Relaxed structures: P213 RhSi(100) on Fd-3m TiW(100) [bcc (100)]

1 cell of RhSi(100) on 1 of TiW(100), with [010] along [011]; the film is strained by −4.1% and −4.1% in the plane and +6.9% along its normal. The learned potential PET-MAD placed the film on the substrate, for up to three pairs of terminations. DFT then relaxed up to 6 Å on each side of the interface, with the rest of the substrate held and the rest of the film rigid, and the same atoms of each slab alone.

The interface (10 Rh, 10 Si, 8 Ti and 8 W atoms), relaxed in r2SCAN+rVV10:
36
Lattice="4.4839 0 0 0 4.4839 0 0 0 38.4" pbc="T T F"
Ti 2.248 0.001 7.415
W 4.483 2.241 7.663
Ti 2.242 2.241 8.994
W 0 4.483 9.014
Ti 4.481 2.242 10.584
W 2.242 4.483 10.623
Ti 0 0 12.192
W 2.242 2.242 12.192
W 0.002 2.252 13.747
Ti 2.243 0.003 13.755
W 0.003 0.01 15.357
Ti 2.246 2.242 15.374
W 2.248 4.457 16.928
Ti 0.002 2.291 16.954
W 2.248 2.141 18.351
Ti 0.005 0.175 18.575
Rh 4.47 2.595 20.142
Si 2.227 3.668 20.29
Si 4.417 0.394 21.216
Rh 2.244 1.33 21.251
Rh 1.269 3.532 22.675
Si 3.563 2.648 22.776
Si 1.317 1.283 23.639
Rh 3.51 0.393 23.722
Rh 4.47 2.636 25.157
Si 2.184 3.518 25.281
Si 4.411 0.405 26.108
Rh 2.231 1.293 26.215
Rh 1.227 3.526 27.616
Si 3.522 2.642 27.762
Rh 3.485 0.39 28.636
Si 1.294 1.263 28.629
Rh 4.455 2.68 30.072
Si 2.169 3.53 30.328
Si 4.461 0.429 31.015
Rh 2.209 1.255 31.02

The strained slab of P213 RhSi(100) alone (10 Rh and 10 Si atoms), relaxed in r2SCAN+rVV10:
20
Lattice="4.4839 0 0 0 4.4839 0 0 0 24" pbc="T T F"
Rh 0.009 2.714 6.646
Si 2.267 3.516 6.704
Si 4.459 0.447 7.405
Rh 2.254 1.272 7.614
Rh 1.329 3.551 9.046
Si 3.615 2.674 9.05
Rh 3.561 0.417 10.029
Si 1.361 1.304 9.96
Rh 4.483 2.662 11.479
Si 2.199 3.543 11.56
Si 4.437 0.429 12.406
Rh 2.258 1.317 12.514
Rh 1.253 3.55 13.915
Si 3.549 2.666 14.06
Rh 3.511 0.414 14.935
Si 1.321 1.287 14.928
Rh 4.482 2.704 16.371
Si 2.196 3.554 16.627
Si 0.003 0.453 17.314
Rh 2.236 1.279 17.319
